Relaxed surfaces of Ca4Ta6O19 (I23)

Miller indices refer to the conventional cell with roughly a = 9.3 Å. A slab's termination, or an adsorbate's site, needn't be the most stable one. Unless it was free, the lattice is the bulk crystal's, which may come from another functional.

A (100) slab (12 Ca, 57 O and 18 Ta atoms), relaxed in r2SCAN:
87
Lattice="9.2709 0 0 0 9.2709 0 0 0 29.6114" pbc="T T F"
O 6.205 0.24 7.341
O 3.066 9.031 7.341
Ta 4.635 0 8.237
O 4.517 1.895 8.697
O 4.754 7.376 8.697
Ca 7.574 1.105 8.929
O 4.635 4.635 8.916
Ca 1.697 8.166 8.929
O 6.662 3.155 9.722
O 2.609 6.116 9.722
O 0.048 3.41 10.041
O 9.223 5.861 10.041
O 0 0 10.088
Ta 4.538 3.114 10.07
Ta 4.733 6.157 10.07
O 3.257 0.046 10.164
O 2.577 3.125 10.239
O 6.694 6.146 10.239
O 6.014 9.225 10.164
Ta 7.735 4.524 10.374
Ta 1.536 4.747 10.374
Ca 1.399 1.225 11.393
Ca 7.872 8.046 11.393
Ta 4.635 0 11.524
O 4.635 4.635 11.503
O 4.877 1.985 11.648
O 4.394 7.286 11.648
O 7.629 4.301 12.211
O 1.642 4.97 12.211
O 3.112 0.224 12.846
O 6.159 9.047 12.846
O 0.264 2.693 13.2
O 9.006 6.577 13.2
Ta 0 4.635 13.335
Ca 5.738 3.222 13.438
Ca 3.533 6.049 13.438
O 0 0 13.529
O 7.313 1.592 14.567
O 1.958 7.679 14.567
Ta 3.105 0 14.806
Ta 6.166 0 14.806
O 4.635 1.311 14.806
Ta 0 1.532 14.806
O 1.273 4.635 14.806
O 4.635 4.635 14.806
O 7.998 4.635 14.806
Ta 0 7.739 14.806
O 4.635 7.96 14.806
O 1.958 1.592 15.045
O 7.313 7.679 15.045
O 0 0 16.083
Ca 3.533 3.222 16.174
Ca 5.738 6.049 16.174
Ta 0 4.635 16.277
O 9.006 2.693 16.412
O 0.264 6.577 16.412
O 6.159 0.224 16.766
O 3.112 9.047 16.766
O 1.642 4.301 17.4
O 7.629 4.97 17.4
O 4.394 1.985 17.963
O 4.877 7.286 17.963
Ta 4.635 0 18.087
O 4.635 4.635 18.108
Ca 7.872 1.225 18.218
Ca 1.399 8.046 18.218
Ta 1.536 4.524 19.238
Ta 7.735 4.747 19.238
O 6.014 0.046 19.447
O 6.694 3.125 19.373
O 2.577 6.146 19.373
O 3.257 9.225 19.447
O 0 0 19.523
Ta 4.733 3.114 19.541
Ta 4.538 6.157 19.541
O 9.223 3.41 19.57
O 0.048 5.861 19.57
O 2.609 3.155 19.89
O 6.662 6.116 19.89
Ca 1.697 1.105 20.682
O 4.635 4.635 20.695
Ca 7.574 8.166 20.682
O 4.754 1.895 20.915
O 4.517 7.376 20.915
Ta 4.635 0 21.374
O 3.066 0.24 22.271
O 6.205 9.031 22.271

A (211) slab (12 Ca, 57 O and 18 Ta atoms), relaxed in r2SCAN with the first 31 atoms held:
87
Lattice="8.0289 0 0 0 13.1111 0 0 0 26.2195" pbc="T T F"
Ca 7.275 6.556 11.14
O 7.532 11.075 11.295
O 4.618 2.378 11.421
O 4.618 10.734 11.421
Ta 4.462 4.368 11.53
O 4.855 6.276 11.521
Ca 1.923 1.846 11.728
Ca 1.923 11.265 11.728
O 7.532 2.316 11.779
O 1.941 6.556 11.754
Ta 3.567 7.646 12.164
Ta 6.243 9.833 12.16
O 2.778 4.042 12.453
O 7.674 8.561 12.517
O 0.102 4.829 12.679
O 2.676 0 12.793
Ca 4.937 0 12.793
O 2.321 9.069 12.776
O 4.998 8.592 13.087
O 5.454 4.24 13.248
Ta 7.138 3.278 13.426
Ta 1.786 5.465 13.423
O 6.103 11.105 13.628
O 3.411 6.556 13.833
O 6.103 1.726 14.113
Ta 0.89 8.743 14.056
O 0.735 2.378 14.166
O 0.735 10.734 14.166
O 0.75 6.835 14.423
Ca 1.923 0 14.925
O 2.179 4.52 15.08
O 1.212 9.277 6.93
O 1.449 12.561 7.236
O 5.045 4.552 7.275
O 2.197 4.905 7.563
O 2.431 2.148 7.706
O 4.884 8.778 7.935
Ta 1.425 10.772 7.898
Ta 3.574 3.775 8.028
Ca 7.153 8.44 8.091
Ca 7.128 4.584 8.199
Ta 1.084 1.029 8.398
O 7.291 0.101 8.536
O 7.83 10.597 8.747
O 5.026 2.317 8.751
O 5.168 11.332 8.84
O 7.906 2.508 8.984
O 7.919 6.558 9.027
Ca 2.14 6.423 9.201
O 2.619 10.513 9.321
Ta 4.435 9.584 9.48
Ta 6.639 11.961 9.729
O 3.426 4.464 9.827
O 1.68 0.414 9.98
Ta 6.196 2.167 10.151
O 3.351 8.162 10.29
O 6.085 8.878 10.317
O 6.139 4.192 10.391
O 5.998 0.294 10.805
O 7.244 8.878 15.208
O 7.229 4.258 15.256
Ca 4.669 4.628 15.282
O 7.58 12.823 15.329
O 2.3 8.938 15.478
Ta 7.251 10.863 15.494
Ca 4.679 8.361 15.564
O 3.993 12.884 15.659
Ta 6.497 1.149 16.013
Ta 0.811 3.531 16.07
O 5.141 6.368 16.433
O 2.191 2.092 16.477
O 5.019 2.506 16.478
Ca 7.428 6.548 16.501
O 5.525 10.701 16.461
O 7.726 2.132 16.923
O 0.438 10.614 16.882
O 0.884 4.866 17.324
Ta 1.985 9.243 17.311
Ta 4.374 12.097 17.252
O 6.038 0.039 17.459
Ta 3.608 2.223 17.666
O 3.53 8.32 17.742
Ca 2.926 6.111 17.838
O 0.893 7.831 17.779
O 2.976 10.971 17.787
O 3.723 0.512 18.455
O 3.446 3.831 18.479

A (110) slab (16 Ca, 76 O and 24 Ta atoms), relaxed in r2SCAN with the first 44 atoms held:
116
Lattice="9.2709 0 0 0 13.1111 0 0 0 28.1311" pbc="T T F"
Ta 0 1.091 11.878
Ta 4.635 7.646 11.878
O 7.691 2.036 12.514
O 3.056 8.592 12.514
Ca 3.33 0 12.634
Ca 7.966 6.556 12.634
O 1.58 1.726 12.824
O 2.66 4.24 12.794
O 6.215 8.282 12.824
O 7.296 10.795 12.794
Ta 4.635 4.368 12.975
Ta 0 10.924 12.975
O 6.611 4.55 13.103
O 1.975 11.105 13.103
O 4.635 2.378 13.165
O 0 4.178 13.165
O 0 8.933 13.165
O 4.635 10.734 13.165
O 4.416 6.276 13.301
O 9.052 12.831 13.301
Ta 1.542 3.278 14.066
Ta 7.729 3.278 14.066
Ta 3.093 9.833 14.066
Ta 6.178 9.833 14.066
O 4.416 0.28 14.83
O 9.052 6.835 14.83
O 6.611 2.006 15.028
O 0 2.378 14.966
O 4.635 4.178 14.966
O 1.975 8.561 15.028
O 4.635 8.933 14.966
O 0 10.734 14.966
Ta 4.635 2.187 15.156
Ta 0 8.743 15.156
O 2.66 2.316 15.337
O 1.58 4.829 15.307
O 7.296 8.871 15.337
O 6.215 11.385 15.307
Ca 7.966 0 15.497
Ca 3.33 6.556 15.497
O 7.691 4.52 15.617
O 3.056 11.075 15.617
Ta 0 5.465 16.253
Ta 4.635 12.02 16.253
O 7.74 8.176 7.423
O 8.489 3.176 7.588
O 5.289 10.129 7.893
O 2.316 2 8.034
Ta 7.22 9.729 8.155
O 0.006 0.502 8.445
Ta 6.721 3.268 8.423
O 5.754 4.898 8.353
O 4.469 7.173 8.421
O 8.522 11.067 8.359
O 5.624 1.81 8.622
Ta 0.615 2.208 8.562
Ta 4.011 8.919 8.778
O 2.134 11.792 8.774
Ca 3.653 0.403 8.939
O 2.224 8.961 8.876
O 2.683 4.695 9.1
Ca 7.477 6.807 9.255
Ta 4.227 5.471 9.581
Ta 0.537 12.024 9.567
O 7.141 9.158 9.856
O 7.277 3.41 10.09
O 0.546 2.575 10.416
O 4.568 9.213 10.536
O 8.151 0.02 10.751
O 5.784 6.598 10.76
O 9.153 6.588 10.792
O 3.203 6.658 10.802
O 1.457 0.058 10.914
Ca 1.261 8.411 10.906
O 4.712 13.013 10.887
Ca 6.008 1.714 11.046
O 4.678 4.19 11.023
Ca 1.284 4.813 10.977
O 0.311 10.663 11.035
Ca 5.932 11.16 11.038
Ca 1.297 1.951 17.093
O 4.947 2.448 17.096
O 0.042 8.921 17.108
Ca 1.373 11.397 17.086
O 0.077 0.099 17.244
Ca 5.896 4.7 17.225
Ca 5.919 8.298 17.154
O 6.092 13.053 17.217
O 4.517 6.523 17.339
O 7.838 6.453 17.329
O 1.149 6.513 17.371
O 3.516 13.091 17.38
O 9.203 3.898 17.595
O 5.182 10.536 17.715
O 2.642 9.701 18.041
O 2.505 3.953 18.275
Ta 8.862 7.64 18.55
Ta 5.173 1.087 18.564
Ca 2.842 6.304 18.876
O 7.319 8.416 19.031
Ca 8.288 12.708 19.192
O 6.86 4.15 19.255
O 6.769 1.319 19.357
Ta 8.646 4.192 19.353
O 0.988 11.301 19.509
Ta 5.25 10.903 19.569
O 9.105 5.938 19.71
Ta 2.086 9.843 19.708
O 4.642 12.609 19.686
O 3.887 2.044 19.772
O 1.119 8.214 19.778
Ta 2.584 3.382 19.976
O 6.951 11.111 20.097
O 0.654 2.982 20.238
O 3.854 9.935 20.543
O 3.105 4.935 20.708

A (110) slab (8 Ca, 38 O and 12 Ta atoms), relaxed in r2SCAN with the first 24 atoms held:
58
Lattice="8.0289 0 0 -2.6763 7.5697 0 0 0 28.1613" pbc="T T F"
O 0.75 5.415 11.78
O 0 0 12.06
Ca 2.261 0 12.06
Ca -0.754 2.131 12.06
O 1.941 2.745 12.06
O 3.411 4.824 12.06
O 4.855 2.512 12.339
Ta 1.786 4.414 13.15
O 0.102 3.67 13.786
Ca 4.599 6.504 13.906
O 3.427 0.835 14.066
O 2.179 6.071 14.096
Ta 4.462 2.522 14.247
O 6.088 1.373 14.437
O 5.454 4.24 14.375
O -0.735 6.197 14.437
O 2.778 3.444 14.573
Ta -0.89 4.418 15.337
Ta 0.89 6.937 15.337
O 4.998 7.552 16.102
O 4.618 2.412 16.238
O 0.735 5.157 16.238
O -0.497 2.771 16.3
Ta 6.243 1.263 16.428
O 6.314 4.615 7.596
O 3.008 0.236 7.699
O 5.108 2.057 7.72
O 0.665 5.201 7.988
Ta -1.025 6.447 8.019
O 5.376 7.225 8.114
Ta 6.167 3.216 8.839
Ta 4.429 0.696 8.911
O 2.475 3.823 9.576
O 2.278 6.575 9.564
Ta 0.988 4.955 9.759
O 6.081 1.424 9.9
O -0.249 3.42 9.897
O -0.782 6.3 9.86
O 5.019 4.104 10.001
Ca 4.545 6.685 10.178
O 3.353 1.317 10.315
Ta 3.55 3.189 11.027
O 2.318 0.306 16.522
Ca 1.772 2.603 16.671
O 2.312 7.295 16.655
O 6.123 5.108 16.896
Ta -1.693 6.939 17.644
Ca 4.737 3.781 18.189
O 0.496 1.107 18.345
O 5.99 1.764 18.376
O 2.568 3.468 18.628
Ca 1.726 5.82 18.59
O 4.712 6.35 18.79
O -0.384 6.706 18.95
Ta 6.802 0.454 19.608
Ca 1.923 1.503 19.923
O 2.532 7.322 20.173
O -0.129 1.068 20.932

A (100) slab (20 Ca, 95 O and 30 Ta atoms), relaxed in r2SCAN with the first 49 atoms held:
145
Lattice="9.2709 0 0 0 9.2709 0 0 0 38.8823" pbc="T T F"
O 1.975 1.58 15.025
O 7.296 7.691 15.025
O 0 0 16.079
Ca 3.33 3.33 16.111
Ca 5.941 5.941 16.111
Ta 0 4.635 16.348
O 9.052 2.66 16.385
O 0.219 6.611 16.385
O 6.215 0.219 16.781
O 3.056 9.052 16.781
O 1.58 4.416 17.466
O 7.691 4.855 17.466
Ta 4.635 0 17.899
O 4.416 1.975 17.861
O 4.855 7.296 17.861
Ca 7.966 1.305 18.136
Ca 1.305 7.966 18.136
O 4.635 4.635 18.168
O 6.611 3.056 19.222
O 2.66 6.215 19.222
O 0 0 19.441
O 3.362 0 19.441
O 5.909 0 19.441
Ta 4.635 3.093 19.441
O 0 3.362 19.441
Ta 1.542 4.635 19.441
Ta 7.729 4.635 19.441
O 0 5.909 19.441
Ta 4.635 6.178 19.441
O 2.66 3.056 19.66
O 6.611 6.215 19.66
Ca 1.305 1.305 20.746
O 4.635 4.635 20.714
Ca 7.966 7.966 20.746
Ta 4.635 0 20.983
O 4.855 1.975 21.021
O 4.416 7.296 21.021
O 7.691 4.416 21.416
O 1.58 4.855 21.416
O 3.056 0.219 22.101
O 6.215 9.052 22.101
O 0.219 2.66 22.497
Ta 0 4.635 22.534
O 9.052 6.611 22.497
O 0 0 22.803
Ca 5.941 3.33 22.771
Ca 3.33 5.941 22.771
O 7.296 1.58 23.857
O 1.975 7.691 23.857
O 6.205 0.242 7.322
O 3.066 9.029 7.322
Ta 4.635 0 8.217
O 4.518 1.888 8.701
O 4.753 7.383 8.701
Ca 7.574 1.11 8.918
O 4.635 4.635 8.913
Ca 1.697 8.16 8.918
O 6.66 3.152 9.727
O 2.611 6.119 9.727
O 0 0 10.067
Ta 4.537 3.117 10.071
O 0.051 3.408 10.054
O 9.22 5.863 10.054
Ta 4.734 6.154 10.071
O 3.251 0.046 10.152
O 2.579 3.13 10.243
O 6.692 6.141 10.243
O 6.02 9.225 10.152
Ta 7.737 4.516 10.39
Ta 1.534 4.754 10.39
Ca 1.373 1.246 11.38
Ca 7.898 8.024 11.38
Ta 4.635 0 11.486
O 4.635 4.635 11.5
O 4.873 1.978 11.649
O 4.398 7.293 11.649
O 7.63 4.287 12.219
O 1.641 4.984 12.219
O 3.103 0.226 12.83
O 6.168 9.045 12.83
O 0.27 2.693 13.191
O 9.001 6.578 13.191
Ta 0 4.635 13.381
O 0 0 13.507
Ca 5.74 3.214 13.453
Ca 3.531 6.057 13.453
O 7.313 1.594 14.557
O 1.958 7.677 14.557
Ta 6.17 0.004 14.757
O 4.642 1.297 14.802
Ta 0.006 1.533 14.791
O 1.289 4.613 14.812
O 4.635 4.635 14.814
O 7.982 4.658 14.812
Ta 9.265 7.738 14.791
O 4.629 7.973 14.802
Ta 3.101 9.267 14.757
Ta 3.101 0.004 24.126
O 4.629 1.297 24.08
Ta 9.265 1.533 24.091
O 4.635 4.635 24.068
O 7.982 4.613 24.071
O 1.289 4.658 24.071
Ta 0.006 7.738 24.091
O 4.642 7.973 24.08
Ta 6.17 9.267 24.126
O 1.958 1.594 24.326
O 7.313 7.677 24.326
O 0 0 25.375
Ca 3.531 3.214 25.429
Ca 5.74 6.057 25.429
Ta 0 4.635 25.501
O 9.001 2.693 25.691
O 0.27 6.578 25.691
O 6.168 0.226 26.053
O 3.103 9.045 26.053
O 1.641 4.287 26.663
O 7.63 4.984 26.663
O 4.398 1.978 27.233
O 4.873 7.293 27.233
Ta 4.635 0 27.396
O 4.635 4.635 27.383
Ca 7.898 1.246 27.502
Ca 1.373 8.024 27.502
Ta 1.534 4.516 28.492
Ta 7.737 4.754 28.492
O 6.692 3.13 28.64
O 2.579 6.141 28.64
O 6.02 0.046 28.73
O 3.251 9.225 28.73
O 0 0 28.815
Ta 4.734 3.117 28.812
O 9.22 3.408 28.828
O 0.051 5.863 28.828
Ta 4.537 6.154 28.812
O 2.611 3.152 29.156
O 6.66 6.119 29.156
Ca 1.697 1.11 29.964
O 4.635 4.635 29.969
Ca 7.574 8.16 29.964
O 4.753 1.888 30.181
O 4.518 7.383 30.181
Ta 4.635 0 30.665
O 3.066 0.242 31.56
O 6.205 9.029 31.56

A (211) slab (20 Ca, 95 O and 30 Ta atoms), relaxed in r2SCAN with the first 57 atoms held:
145
Lattice="8.0289 0 0 0 13.1111 0 0 0 33.7891" pbc="T T F"
O 5.454 4.24 13.248
Ta 7.138 3.278 13.426
Ta 1.786 5.465 13.423
O 6.103 11.105 13.628
O 3.411 6.556 13.833
O 6.103 1.726 14.113
Ta 0.89 8.743 14.056
O 0.735 2.378 14.166
O 0.735 10.734 14.166
O 0.75 6.835 14.423
Ca 1.923 0 14.925
O 2.179 4.52 15.08
O 7.294 4.178 15.205
O 7.294 8.933 15.205
Ta 7.138 10.924 15.315
O 7.532 12.831 15.306
O 4.618 0 15.539
Ca 4.599 4.71 15.512
Ca 4.599 8.401 15.512
O 2.179 8.871 15.564
Ta 6.243 1.091 15.948
Ta 0.89 3.278 15.945
O 5.454 10.597 16.238
O 2.321 2.006 16.302
O 2.778 11.385 16.464
O 4.998 2.514 16.561
O 5.353 6.556 16.578
Ca 7.613 6.556 16.578
O 7.674 2.036 16.871
O 0.102 10.795 17.033
Ta 1.786 9.833 17.211
Ta 4.462 12.02 17.208
O 0.75 4.55 17.413
O 6.088 0 17.618
Ta 3.567 2.187 17.841
O 0.75 8.282 17.898
O 3.411 4.178 17.951
O 3.411 8.933 17.951
O 3.427 0.28 18.208
Ca 4.599 6.556 18.709
O 4.855 11.075 18.865
O 1.941 2.378 18.99
O 1.941 10.734 18.99
Ta 1.786 4.368 19.1
O 2.179 6.276 19.091
Ca 7.275 1.846 19.297
O 4.855 2.316 19.349
O 7.294 6.556 19.323
Ca 7.275 11.265 19.297
Ta 0.89 7.646 19.733
Ta 3.567 9.833 19.73
O 0.102 4.042 20.023
O 4.998 8.561 20.087
O 5.454 4.829 20.249
O 7.674 9.069 20.346
O 0 0 20.363
Ca 2.261 0 20.363
O 1.119 9.465 6.965
O 5.061 4.594 7.252
O 1.291 12.738 7.331
O 2.231 5.016 7.575
O 2.466 2.239 7.671
O 4.905 8.703 7.901
Ta 3.582 3.86 8.022
Ta 1.38 10.937 7.957
Ca 7.094 4.701 8.232
Ca 7.208 8.527 8.159
Ta 1.128 1.216 8.49
O 5.224 11.299 8.665
O 5.052 2.362 8.779
O 7.957 2.702 8.942
O 7.826 10.791 8.857
O 7.244 0.393 8.998
O 7.903 6.636 9.108
Ca 2.112 6.441 9.292
O 2.657 10.606 9.302
Ta 4.449 9.597 9.381
O 3.446 4.51 9.829
Ta 6.462 11.978 9.88
O 1.825 0.695 10.056
Ta 6.297 2.068 10.068
O 3.359 8.247 10.305
O 6.096 8.928 10.298
O 6.178 4.185 10.383
O 5.765 0.309 10.893
Ca 7.189 6.552 11.24
O 4.874 10.92 11.163
O 7.537 11.209 11.338
O 4.64 2.378 11.431
Ta 4.539 4.25 11.477
O 4.846 6.292 11.521
O 1.906 6.572 11.745
O 7.523 2.322 11.779
Ca 1.922 11.272 11.769
Ca 1.922 1.923 11.982
Ta 3.577 7.605 12.15
Ta 6.246 9.881 12.141
O 2.796 4.086 12.445
O 7.67 8.6 12.481
O 0.1 4.846 12.696
O 2.31 9.087 12.768
O 2.654 13.074 12.887
Ca 4.897 0.055 12.956
O 4.952 8.693 13.024
O 2.324 8.554 20.638
O 2.901 4.198 20.723
Ta 4.596 3.22 21.015
Ta 7.112 5.521 21.005
O 3.395 11.027 21.287
O 0.767 6.542 21.416
Ta 6.199 8.875 21.613
O 3.396 1.722 21.748
O 6.003 10.775 21.711
O 6.091 2.292 21.804
O 6.126 6.869 21.995
Ca 6.852 0.024 22.303
O 7.625 4.473 22.593
Ca 1.969 4.593 22.676
O 4.711 4.24 22.825
O 4.477 8.886 22.793
Ca 1.775 8.112 23.113
O 7.532 8.928 23.087
O 4.628 12.819 23.104
Ta 4.39 10.818 23.183
O 0.513 12.332 23.458
Ta 3.755 1.341 23.631
Ta 6.314 3.546 23.729
O 2.322 2.709 23.95
O 2.477 6.205 24.046
Ca 4.778 6.532 24.049
O 7.653 2.127 24.119
O 2.797 10.87 24.276
O 5.76 10.618 24.414
O 5.093 2.184 24.559
O 2.678 0.449 24.913
O 6.47 4.878 24.956
Ta 7.169 9.112 24.956
Ta 1.27 11.938 25.013
O 0.583 7.952 25.241
Ta 1.087 1.98 25.271
O 5.835 7.993 25.446
Ca 0.706 5.759 25.534
O 0.2 10.607 25.772
O 0.621 0.304 26.134
O 0.995 3.453 26.289
